Relaxed structures from a DFT study of an O vacancy near the interface of amorphous Al2O3 on amorphous InGaZn4O7

They can include metastable forms and reference structures, such as a clean host or a free molecule. Learned potentials proposed many of the starting structures, and made any amorphous part.

A periodic cell (Al52Ga11In11O154Zn44, charge +1, net moment 1 μB), relaxed in r2SCAN:
272
Lattice="11 0 0 0 11 0 0 0 25.5228" pbc="T T T"
O 8.633 7.747 0.03
Al 3.656 1.377 0.057
Zn 3.566 4.407 0.098
O 5.542 4.009 0.165
Zn 0.594 1.376 0.298
Al 10.697 4.593 0.342
Zn 5.068 8.531 0.28
Zn 2.182 7.006 0.403
O 7.284 9.818 0.436
Ga 6.688 0.511 0.527
Zn 10.5 7.875 0.641
In 7.576 5.808 0.66
O 3.232 8.828 0.779
O 2.998 5.646 1.432
O 6.027 7.241 1.371
Zn 8.641 2.311 1.524
O 3.969 1.925 1.697
O 10.441 1.566 1.862
In 7.783 8.492 2.042
O 6.872 1.375 2.13
O 7.763 3.994 2.072
O 10.878 4.49 2.121
O 0.907 7.596 2.106
In 5.715 3.225 2.306
Zn 4.489 6.546 2.388
O 8.687 6.601 2.433
Zn 1.388 5.678 2.626
Zn 2.409 8.921 2.685
Zn 10.781 10.89 2.826
O 9.587 9.346 2.922
O 1.721 10.708 2.91
Ga 3.07 0.984 3.058
Zn 0.347 2.794 3.197
O 4.883 4.909 3.327
In 8.961 4.864 3.625
Zn 10.56 7.734 3.601
O 3.828 7.922 3.631
O 6.981 9.595 3.592
O 4.428 0.001 3.803
O 2.178 2.453 3.808
Zn 6.329 0.641 3.863
O 5.491 2.532 4.401
Zn 5.301 8.987 4.442
O 1.974 5.485 4.477
Ga 8.662 10.019 4.576
O 10.195 3.381 4.705
In 3.442 3.858 4.708
O 10.299 0.166 4.784
Zn 5.747 5.8 4.838
O 0.982 8.414 4.871
O 9.981 6.335 4.988
Zn 2.649 7.306 5.108
O 7.684 0.436 5.34
O 7.582 5.068 5.263
Zn 0.984 10.339 5.368
O 6.371 7.439 5.564
Zn 4.337 0.593 5.675
In 0.385 4.832 5.767
O 8.957 8.656 5.782
Zn 9.45 1.609 5.88
Ga 8.145 6.894 5.906
O 4.684 4.705 6.106
O 2.489 0.292 6.174
In 6.481 3.288 6.176
O 5.054 9.797 6.206
In 10.776 7.962 6.63
O 1.896 3.607 6.662
O 3.305 7.743 6.861
Zn 6.664 10.818 6.902
O 5.442 1.489 7.05
Zn 1.552 1.694 7.003
O 8.223 2.489 7.122
Zn 5.397 8.175 7.244
O 0.611 6.188 7.445
O 0.815 9.56 7.417
Zn 2.927 9.641 7.36
O 10.741 1.508 7.573
O 8.774 6.905 7.725
Zn 4.703 5.14 7.989
O 6.269 4.049 8.224
Zn 2.378 6.825 8.248
O 6.774 9.615 8.409
Zn 9.719 2.896 8.502
Ga 2.006 3.862 8.522
O 5.62 6.777 8.543
Zn 4.253 1.211 8.553
Zn 0.073 10.872 8.622
Zn 6.999 2.333 8.751
Zn 7.319 5.636 8.84
O 2.605 2.157 8.934
Zn 10.269 5.737 8.931
O 3.881 10.325 8.934
In 8.366 8.511 9.145
O 3.145 5.144 9.16
O 8.814 4.487 9.333
O 0.423 4.021 9.409
O 9.55 10.142 9.686
O 5.697 1.4 9.927
O 2.361 7.748 9.888
O 8.578 2.043 10.044
Zn 5.7 10.232 10.039
O 10.439 7.15 10.264
O 1.178 10.976 10.255
O 7.535 7.083 10.423
Zn 5.536 7.3 10.396
In 2.858 9.631 10.679
Ga 8.568 0.373 10.785
In 2.148 1.714 10.979
Ga 8.435 3.676 11.067
Ga 1.073 7.282 11.075
Zn 3.47 5.125 11.191
O 6.618 3.896 11.343
Zn 0.423 4.406 11.347
O 4.766 8.854 11.261
O 7.182 10.355 11.308
Ga 5.432 2.465 11.376
Zn 10.807 10.006 11.394
O 3.747 3.213 11.651
Zn 8.982 6.925 11.716
O 3.451 0.324 11.848
O 9.618 4.921 11.828
O 4.933 6.142 11.94
O 1.699 5.78 12.064
O 1.167 8.821 12.097
O 9.751 0.402 12.188
O 0.729 2.674 12.165
Zn 6.462 5.295 12.738
O 9.343 8.605 12.681
O 8.449 2.633 12.874
Zn 4.693 7.83 12.961
Zn 7.716 9.586 12.978
O 5.64 1.591 13.113
Ga 10.182 1.963 13.111
Al 4.114 0.54 13.433
O 7.995 6.174 13.597
Zn 10.952 8.538 13.685
Zn 9.649 5.204 13.763
Zn 4.252 3.309 13.891
O 2.98 7.521 13.893
Al 1.967 6.069 13.995
Ga 7.083 2.423 14.074
Zn 1.573 2.665 14.128
O 6.301 8.268 14.11
O 0.189 6.617 14.244
O 0.268 1.167 14.335
O 3.219 1.679 14.341
O 6.133 4.057 14.312
O 2.672 4.439 14.26
O 4.168 9.968 14.345
O 10.488 3.644 14.391
O 7.159 10.597 14.584
Al 7.573 7.272 14.917
Al 2.811 8.895 14.953
O 1.12 9.477 15.023
Al 5.749 9.705 15.214
Al 0.331 10.995 15.549
O 7.745 1.882 15.748
O 9.079 7.804 15.775
Al 8.05 0.181 15.946
O 9.654 10.448 15.902
Al 5.847 4.724 16.033
O 4.34 5.705 16.001
O 1.797 6.058 16.048
Al 10.704 3.72 16.102
Al 2.953 4.416 16.133
Al 0.119 6.658 16.061
O 4.551 3.253 16.17
O 6.903 6.309 16.238
O 1.45 3.254 16.263
O 5.29 0.134 16.536
O 10.027 5.364 16.544
O 3.148 8.422 16.613
O 6.337 8.869 16.68
Al 9.654 9.002 16.875
O 7.305 4.088 17.021
O 0.807 0.547 17.073
Al 4.779 1.761 17.069
O 9.793 2.83 17.252
Al 8.434 5.363 17.435
Al 3.477 6.477 17.388
O 0.13 7.993 17.414
Al 1.573 1.993 17.519
Al 7.912 2.468 17.526
O 7.7 -0.001 17.721
Al 6.409 7.454 17.782
Al 1.91 8.623 17.85
O 3.231 1.493 17.931
O 3.047 4.721 17.928
Al 6.032 10.22 17.935
O 6.117 2.247 18.211
O 5.018 6.552 18.414
O 7.822 6.643 18.527
O 9.474 9.431 18.602
O 2.437 7.196 18.657
O 1.061 2.932 18.924
O 2.063 10.022 18.852
O 8.768 1.859 19.124
Al 10.151 3.083 19.094
O 9.166 4.619 19.056
O 6.003 8.818 19.073
Al 3.225 0.301 19.245
O 4.991 0.053 19.31
Al 8.928 0.085 19.254
Al 10.257 8.034 19.327
Al 2.476 4.164 19.468
Al 5.72 3.092 19.686
O 6.445 4.694 20.008
O 3.929 3.114 20.097
O 1.12 5.307 20.076
Al 8.157 5.649 20.091
Al 5.173 5.927 20.057
O 0.698 8.328 20.205
Al 2.1 6.931 20.37
O 9.254 7.202 20.434
O 10.527 0.138 20.459
Al 1.081 10.077 20.494
O 3.56 5.596 20.639
Al 5.06 8.657 20.571
O 7.76 10.75 20.605
Al 6.049 0.324 20.757
O 2.366 0.377 20.799
O 10.525 3.037 20.93
O 3.327 8.364 20.987
O 5.906 2.038 21.104
O 5.853 7.147 21.161
Al 0.57 4.358 21.431
Al 10.722 1.475 21.722
O 5.359 9.995 21.683
Al 4.263 2.644 21.839
O 8.438 5.505 21.926
O 2.181 3.761 22.049
O 1.873 6.645 22.158
Al 9.05 7.177 22.159
Al 8.345 10.781 22.265
O 0.965 9.988 22.397
Al 3.295 5.357 22.531
Al 2.361 0.312 22.596
O 9.187 1.329 22.591
O 3.975 1.145 22.736
O 4.718 4.118 22.778
O 7.688 7.984 22.85
Al 2.982 8.102 22.77
O 1.07 1.597 22.935
O 10.772 4.856 22.943
Al 6.006 7.26 23.036
O 6.871 0.387 23.124
O 10.479 7.546 23.105
O 4.232 6.873 23.18
Al 8.945 4.583 23.333
O 7.49 3.467 23.378
Al 5.097 10.593 23.408
O 9.146 9.847 23.506
O 3.294 9.856 23.506
Al 0.827 6.357 23.648
Al 10.829 9.239 23.558
Al 7.853 1.801 23.656
Al 1.69 3.265 23.793
Al 6.007 4.311 23.996
O 2.283 5.107 24.092
O 6.609 5.944 24.126
O 5.841 8.88 24.071
O 1.882 7.931 24.21
Al 7.802 8.898 24.442
O 3.106 2.763 24.724
O 5.072 0.407 25.109
O 0.445 3.181 25.105
O 9.088 4.718 25.1
Al 2.16 9.607 25.083
O 0.315 9.553 25.236
O 8.049 1.561 25.335
O 0.312 6.181 25.388
O 2.2 0.37 25.453

A periodic cell (Al52Ga11In11O154Zn44, charge +1, net moment 1 μB), relaxed in r2SCAN:
272
Lattice="11 0 0 0 11 0 0 0 25.5228" pbc="T T T"
Al 3.657 1.362 0.042
Zn 0.589 1.419 0.201
Zn 3.314 4.374 0.224
Al 10.618 4.633 0.21
O 8.672 7.762 0.179
Zn 5.188 8.622 0.242
O 5.304 4.002 0.344
Zn 2.217 7.045 0.444
O 7.101 9.696 0.433
Ga 6.693 0.453 0.535
Zn 10.57 7.932 0.582
O 3.329 8.898 0.772
In 7.579 5.775 0.855
O 6.017 7.187 1.332
O 2.917 5.667 1.518
Zn 8.647 2.266 1.559
O 3.939 1.874 1.694
O 10.486 1.569 1.819
O 10.812 4.493 2.014
O 6.854 1.349 2.123
O 7.74 3.944 2.108
O 0.903 7.644 2.093
In 7.783 8.493 2.08
In 5.66 3.184 2.356
Zn 4.49 6.528 2.381
Zn 1.266 5.7 2.624
O 8.596 6.587 2.587
Zn 2.466 8.942 2.656
Zn 10.792 10.905 2.813
O 9.582 9.367 2.928
O 1.721 10.695 2.926
Ga 3.057 0.975 3.076
Zn 0.358 2.831 3.136
O 4.873 4.909 3.36
Zn 10.556 7.757 3.615
O 3.839 7.915 3.626
O 6.979 9.602 3.613
In 8.943 4.821 3.686
O 2.175 2.474 3.788
O 4.422 10.989 3.809
Zn 6.33 0.619 3.868
O 5.481 2.503 4.423
O 1.931 5.499 4.462
Zn 5.293 8.985 4.455
Ga 8.678 10.035 4.587
O 10.225 3.381 4.682
In 3.404 3.888 4.727
O 10.312 0.179 4.778
Zn 5.745 5.798 4.866
O 0.971 8.413 4.882
O 9.974 6.332 5.012
Zn 2.637 7.313 5.09
O 7.696 0.446 5.345
O 7.573 5.051 5.308
Zn 0.998 10.343 5.358
O 6.386 7.439 5.569
Zn 4.357 0.615 5.676
In 0.38 4.84 5.784
O 8.972 8.667 5.782
Zn 9.469 1.606 5.892
Ga 8.16 6.903 5.91
O 4.679 4.692 6.123
O 2.504 0.304 6.156
In 6.481 3.28 6.194
O 5.064 9.806 6.214
O 1.903 3.618 6.656
In 10.783 7.973 6.652
O 3.322 7.747 6.838
Zn 6.678 10.824 6.909
Zn 1.577 1.696 7.011
O 5.464 1.491 7.059
O 8.246 2.496 7.127
Zn 5.417 8.184 7.248
Zn 2.957 9.651 7.345
O 0.838 9.573 7.412
O 0.632 6.196 7.452
O 10.763 1.518 7.572
O 8.799 6.927 7.729
Zn 4.726 5.142 8.002
O 6.29 4.053 8.237
Zn 2.407 6.836 8.235
O 6.793 9.621 8.412
Zn 9.748 2.905 8.508
Ga 2.028 3.874 8.519
O 5.647 6.781 8.539
Zn 4.281 1.219 8.566
Zn 0.104 10.883 8.624
Zn 7.038 2.344 8.765
Zn 7.345 5.645 8.842
O 2.628 2.166 8.918
Zn 10.295 5.747 8.94
O 3.904 10.335 8.923
O 3.162 5.155 9.159
In 8.389 8.53 9.156
O 8.841 4.5 9.333
O 0.447 4.026 9.412
O 9.579 10.159 9.682
O 5.734 1.407 9.933
O 2.401 7.76 9.871
Zn 5.734 10.248 10.049
O 8.615 2.06 10.053
O 10.476 7.168 10.254
O 1.206 10.994 10.253
O 7.567 7.093 10.426
Zn 5.565 7.309 10.39
In 2.887 9.645 10.671
Ga 8.609 0.389 10.796
In 2.18 1.73 10.972
Ga 8.47 3.696 11.075
Ga 1.114 7.294 11.061
Zn 3.505 5.134 11.193
O 4.8 8.869 11.245
O 6.652 3.914 11.344
O 7.23 10.356 11.309
Ga 5.464 2.485 11.375
Zn 0.455 4.424 11.353
Zn 10.836 10.009 11.393
O 3.775 3.222 11.625
Zn 9.023 6.946 11.713
O 3.5 0.346 11.823
O 9.651 4.949 11.828
O 4.969 6.154 11.934
O 1.737 5.795 12.056
O 1.22 8.835 12.073
O 9.8 0.423 12.191
O 0.768 2.692 12.164
Zn 6.502 5.317 12.738
O 9.417 8.629 12.657
O 8.493 2.657 12.873
Zn 4.738 7.851 12.947
Zn 7.776 9.583 12.978
O 5.681 1.616 13.114
Ga 10.221 1.991 13.109
Al 4.152 0.562 13.414
O 8.027 6.207 13.602
Zn 0.02 8.577 13.685
Zn 9.692 5.265 13.768
Zn 4.307 3.316 13.921
O 3.03 7.544 13.877
Al 2.027 6.089 13.981
Ga 7.133 2.439 14.076
Zn 1.614 2.702 14.128
O 6.338 8.285 14.091
O 2.736 4.461 14.248
O 3.249 1.69 14.327
O 6.191 4.078 14.314
O 0.255 6.66 14.25
O 4.228 9.991 14.305
O 0.273 1.241 14.377
O 10.545 3.715 14.382
O 7.232 10.594 14.581
Al 7.59 7.296 14.931
Al 2.867 8.936 14.92
O 1.21 9.576 14.933
Al 5.795 9.726 15.19
Al 0.386 0.031 15.552
O 7.801 1.882 15.742
O 9.046 7.862 15.787
Al 8.123 0.179 15.94
O 9.729 10.459 15.936
Al 5.904 4.748 16.033
O 4.402 5.725 16.012
O 1.884 6.06 16.039
O 4.592 3.27 16.149
Al 10.756 3.765 16.093
Al 3.007 4.447 16.138
Al 0.226 6.677 16.062
O 1.501 3.293 16.257
O 6.948 6.329 16.265
O 5.344 0.152 16.489
O 10.096 5.416 16.561
O 3.196 8.466 16.579
O 6.307 8.862 16.663
Al 9.722 8.992 16.893
Al 4.815 1.763 17.026
O 7.362 4.117 17.007
O 0.859 0.583 17.078
O 9.841 2.867 17.23
O 0.256 8.092 17.225
Al 3.522 6.517 17.381
Al 1.615 2.035 17.515
Al 7.967 2.503 17.497
Al 8.492 5.396 17.451
O 7.752 10.954 17.705
Al 6.476 7.476 17.792
Al 1.932 8.663 17.792
O 3.272 1.51 17.901
O 3.106 4.746 17.941
Al 6.067 10.216 17.891
O 6.157 2.247 18.162
O 5.051 6.627 18.424
O 7.897 6.679 18.567
O 2.467 7.252 18.63
O 9.502 9.367 18.646
O 2.071 10.036 18.838
O 1.088 2.969 18.918
O 9.163 4.604 19.047
O 8.807 1.853 19.075
Al 10.179 3.095 19.078
O 6.123 8.852 19.082
O 5.013 0.047 19.237
Al 8.971 0.085 19.225
Al 3.248 0.304 19.203
Al 2.48 4.212 19.484
Al 5.707 3.095 19.613
Al 10.151 8.031 19.564
O 6.416 4.686 19.941
O 1.124 5.399 20.017
Al 5.183 5.942 20.037
O 3.928 3.098 20.086
Al 8.137 5.585 20.128
O 0.694 8.363 20.222
Al 2.128 6.987 20.341
O 10.549 0.186 20.436
Al 1.096 10.124 20.466
Al 6.092 0.316 20.65
O 3.571 5.589 20.605
O 9.307 7.007 20.609
Al 5.152 8.652 20.552
O 7.806 10.765 20.578
O 2.42 0.392 20.772
O 10.521 3.092 20.914
O 5.945 2.022 21.022
O 3.429 8.366 20.957
O 5.951 7.133 21.143
Al 0.467 4.509 21.374
O 5.425 10.023 21.629
Al 10.726 1.542 21.71
Al 4.351 2.579 21.769
O 8.309 5.207 21.904
O 2.035 3.879 22.003
O 1.97 6.739 22.142
Al 8.329 10.818 22.248
Al 9.407 6.706 22.348
O 0.975 10.08 22.385
Al 3.251 5.35 22.484
Al 2.385 0.33 22.569
O 9.2 1.34 22.616
O 4.01 1.147 22.724
O 10.725 5.356 22.71
O 4.575 4.043 22.756
Al 3.113 8.084 22.761
O 1.108 1.632 22.893
Al 6.103 7.116 23.002
O 6.877 0.393 23.123
O 4.318 6.794 23.142
O 7.931 7.458 23.104
O 10.618 7.717 23.149
Al 5.144 10.622 23.343
Al 8.016 4.76 23.538
Al 10.797 9.38 23.522
O 3.367 9.85 23.459
O 9.043 9.798 23.465
O 7.083 3.255 23.601
Al 0.902 6.476 23.628
Al 7.875 1.744 23.734
Al 1.696 3.28 23.714
O 5.983 8.771 23.925
O 2.273 5.117 24.079
O 6.526 5.648 24.082
Al 5.617 4.114 24.167
O 2.041 7.919 24.256
Al 7.849 8.729 24.419
O 3.069 2.763 24.73
O 0.372 3.228 24.959
O 8.949 4.764 25.05
Al 2.222 9.608 25.044
O 5.09 0.413 25.075
O 0.359 9.593 25.185
O 0.305 6.209 25.348
O 2.201 0.379 25.376
O 8.157 1.403 25.386

A periodic cell (Al52Ga11In11O154Zn44, charge +1, net moment 1 μB), relaxed in r2SCAN:
272
Lattice="11 0 0 0 11 0 0 0 25.5228" pbc="T T T"
Al 3.603 1.359 0.07
Zn 3.531 4.361 0.095
O 8.618 7.759 0.05
O 5.485 3.901 0.176
Zn 0.559 1.332 0.35
Zn 5.056 8.553 0.327
Al 10.717 4.559 0.419
Zn 2.18 7.005 0.41
Ga 6.62 0.484 0.549
O 7.172 9.771 0.456
Zn 10.488 7.85 0.642
In 7.554 5.795 0.673
O 3.194 8.815 0.765
O 2.98 5.621 1.418
O 6.005 7.228 1.394
Zn 8.594 2.279 1.543
O 3.92 1.905 1.707
O 10.398 1.552 1.899
O 6.82 1.355 2.139
O 7.727 3.972 2.081
O 0.891 7.586 2.103
In 7.765 8.465 2.064
O 10.887 4.474 2.184
In 5.671 3.207 2.316
Zn 4.465 6.523 2.392
O 8.671 6.569 2.431
Zn 1.397 5.677 2.647
Zn 2.391 8.915 2.684
Zn 10.754 10.871 2.845
O 9.568 9.324 2.924
O 1.69 10.69 2.934
Ga 3.041 0.965 3.076
Zn 0.323 2.761 3.239
O 4.845 4.891 3.336
In 8.936 4.836 3.637
Zn 10.544 7.717 3.608
O 3.806 7.911 3.624
O 6.965 9.59 3.593
O 2.154 2.429 3.837
O 4.401 10.98 3.81
Zn 6.296 0.634 3.885
O 5.464 2.52 4.406
Zn 5.289 8.965 4.44
O 1.967 5.478 4.493
Ga 8.638 10.011 4.581
O 10.165 3.358 4.733
In 3.418 3.835 4.735
O 10.277 0.145 4.795
Zn 5.726 5.776 4.838
O 0.957 8.392 4.88
O 9.958 6.315 4.985
Zn 2.633 7.304 5.112
O 7.67 0.436 5.337
O 7.561 5.048 5.271
Zn 0.961 10.316 5.374
O 6.349 7.418 5.551
Zn 4.31 0.548 5.694
In 0.367 4.819 5.769
O 8.933 8.641 5.773
Zn 9.432 1.599 5.886
Ga 8.121 6.88 5.9
O 4.672 4.689 6.116
O 2.465 0.255 6.187
In 6.46 3.268 6.187
O 5.083 9.785 6.198
O 1.885 3.592 6.647
In 10.745 7.941 6.637
O 3.289 7.753 6.861
Zn 6.663 10.821 6.913
O 5.42 1.476 7.043
Zn 1.545 1.676 7.01
O 8.2 2.466 7.134
Zn 5.37 8.174 7.24
O 0.603 6.171 7.44
O 0.774 9.541 7.427
Zn 2.864 9.625 7.411
O 10.727 1.499 7.564
O 8.771 6.903 7.712
Zn 4.701 5.133 7.995
O 6.26 4.041 8.233
Zn 2.37 6.809 8.239
O 6.772 9.631 8.429
Zn 9.712 2.886 8.498
Ga 2.005 3.85 8.508
O 5.618 6.776 8.529
Zn 4.25 1.197 8.557
Zn 0.052 10.873 8.626
Zn 6.996 2.328 8.766
Zn 7.316 5.634 8.831
O 2.589 2.135 8.894
Zn 10.27 5.721 8.935
O 3.87 10.317 8.939
O 3.134 5.137 9.143
In 8.364 8.512 9.127
O 8.807 4.483 9.316
O 0.42 4.001 9.397
O 9.53 10.148 9.688
O 5.692 1.394 9.93
O 2.372 7.753 9.866
O 8.583 2.047 10.047
Zn 5.711 10.24 10.061
O 10.452 7.147 10.242
O 1.175 10.97 10.244
O 7.537 7.085 10.404
Zn 5.536 7.3 10.382
In 2.859 9.627 10.695
Ga 8.573 0.384 10.805
In 2.151 1.705 10.953
Ga 8.434 3.677 11.061
Ga 1.087 7.277 11.055
Zn 3.487 5.104 11.184
Zn 0.437 4.395 11.334
O 4.779 8.857 11.253
Ga 5.413 2.467 11.375
O 6.617 3.884 11.352
Zn 10.796 9.984 11.38
O 7.165 10.417 11.359
O 3.719 3.188 11.562
Zn 8.991 6.938 11.69
O 9.628 4.92 11.793
O 3.449 0.327 11.861
O 4.941 6.142 11.926
O 1.726 5.767 12.023
O 1.187 8.818 12.07
O 9.782 0.415 12.186
O 0.754 2.671 12.164
O 9.373 8.647 12.6
Zn 6.452 5.284 12.736
O 8.466 2.635 12.875
Zn 4.727 7.838 12.952
Zn 7.762 9.62 12.995
O 5.62 1.648 13.144
Ga 10.204 1.975 13.111
Al 4.107 0.545 13.446
O 7.994 6.177 13.549
Zn 9.668 5.23 13.719
Zn 10.955 8.579 13.673
Al 2 6.065 13.937
O 3.01 7.528 13.862
Zn 4.326 3.269 14.029
Ga 7.116 2.437 14.083
Zn 1.612 2.68 14.103
O 0.211 6.635 14.121
O 6.33 8.294 14.11
O 2.761 4.444 14.214
O 4.2 9.972 14.342
O 0.257 1.22 14.381
O 3.226 1.662 14.395
O 10.519 3.683 14.358
O 6.206 4.088 14.367
O 7.181 10.651 14.591
Al 7.609 7.282 14.868
Al 2.839 8.895 14.935
O 1.182 9.55 14.945
Al 5.778 9.736 15.205
Al 0.34 0.006 15.559
O 9.139 7.875 15.553
O 7.762 1.928 15.778
O 1.792 6.023 15.915
Al 0.145 6.694 15.926
O 9.662 10.462 15.932
Al 8.073 0.215 15.968
O 4.406 5.762 16.011
Al 10.75 3.758 16.064
Al 2.956 4.513 16.104
Al 5.904 4.769 16.076
O 1.492 3.296 16.241
O 4.583 3.291 16.191
O 6.994 6.358 16.272
O 5.287 0.161 16.536
O 10.086 5.4 16.488
O 3.173 8.391 16.602
O 6.357 8.919 16.683
Al 9.651 8.945 16.833
O 0.805 0.591 17.079
Al 4.773 1.779 17.077
O 7.346 4.186 17.133
O 0.201 8.056 17.133
O 9.813 2.925 17.248
Al 8.554 5.461 17.419
Al 3.629 6.544 17.429
Al 1.596 2.026 17.483
Al 7.92 2.525 17.535
O 7.671 0.049 17.733
Al 6.602 7.546 17.782
Al 1.837 8.548 17.772
O 3.224 1.472 17.929
O 3.098 4.796 17.903
Al 6.018 10.246 17.939
O 6.116 2.273 18.222
O 8.415 7.114 18.17
O 5.219 6.552 18.433
O 2.47 7.19 18.649
O 9.468 9.465 18.563
O 1.956 9.924 18.819
O 1.089 2.97 18.889
O 8.79 1.897 19.099
Al 10.189 3.106 19.057
O 9.171 4.696 19.102
O 6.076 8.829 19.1
Al 8.891 0.099 19.22
Al 3.121 0.22 19.195
Al 9.751 7.901 19.339
O 4.907 10.996 19.305
Al 2.507 4.196 19.416
Al 5.705 3.081 19.708
O 3.928 3.145 20.056
O 6.493 4.698 20.082
O 1.118 5.253 20.077
Al 5.19 5.941 20.099
O 0.393 8.172 20.069
Al 1.969 6.922 20.328
Al 8.185 5.375 20.378
Al 0.921 9.947 20.406
O 10.421 0.093 20.475
O 3.561 5.59 20.623
O 8.847 7.106 20.583
Al 5.016 8.657 20.557
O 7.697 10.783 20.572
O 2.226 0.323 20.724
Al 5.971 0.318 20.751
O 10.529 3.002 20.894
O 3.243 8.363 20.952
O 5.853 2.029 21.113
O 5.794 7.164 21.212
Al 0.634 4.261 21.425
Al 10.674 1.434 21.699
O 5.303 9.981 21.679
Al 4.133 2.666 21.828
O 2.247 3.66 22.039
O 8.519 5.328 22.123
O 1.814 6.606 22.13
Al 8.317 10.776 22.217
Al 8.946 7.064 22.318
O 0.913 9.848 22.31
Al 2.294 0.256 22.506
Al 3.294 5.352 22.519
O 9.146 1.327 22.599
O 3.897 1.111 22.659
Al 2.894 8.1 22.735
O 4.716 4.11 22.77
O 1.01 1.535 22.915
O 10.87 4.652 22.998
O 7.602 7.873 22.977
O 6.84 0.332 23.123
Al 5.905 7.247 23.107
O 10.437 7.432 23.131
O 4.146 6.876 23.175
O 9.097 9.773 23.424
Al 5.03 10.576 23.398
O 7.485 3.399 23.484
Al 9.057 4.367 23.463
Al 10.787 9.155 23.517
O 3.207 9.853 23.487
Al 7.805 1.719 23.699
Al 0.836 6.296 23.67
Al 1.63 3.239 23.799
Al 5.977 4.254 24.028
O 2.274 5.071 24.067
O 5.747 8.884 24.074
O 6.482 5.91 24.206
O 1.831 7.895 24.2
Al 7.745 8.892 24.463
O 3.06 2.723 24.701
O 5.023 0.414 25.087
Al 2.111 9.594 25.071
O 0.432 3.138 25.161
O 9.106 4.663 25.186
O 0.266 9.532 25.185
O 8.051 1.45 25.366
O 0.313 6.134 25.409
O 2.157 0.338 25.51
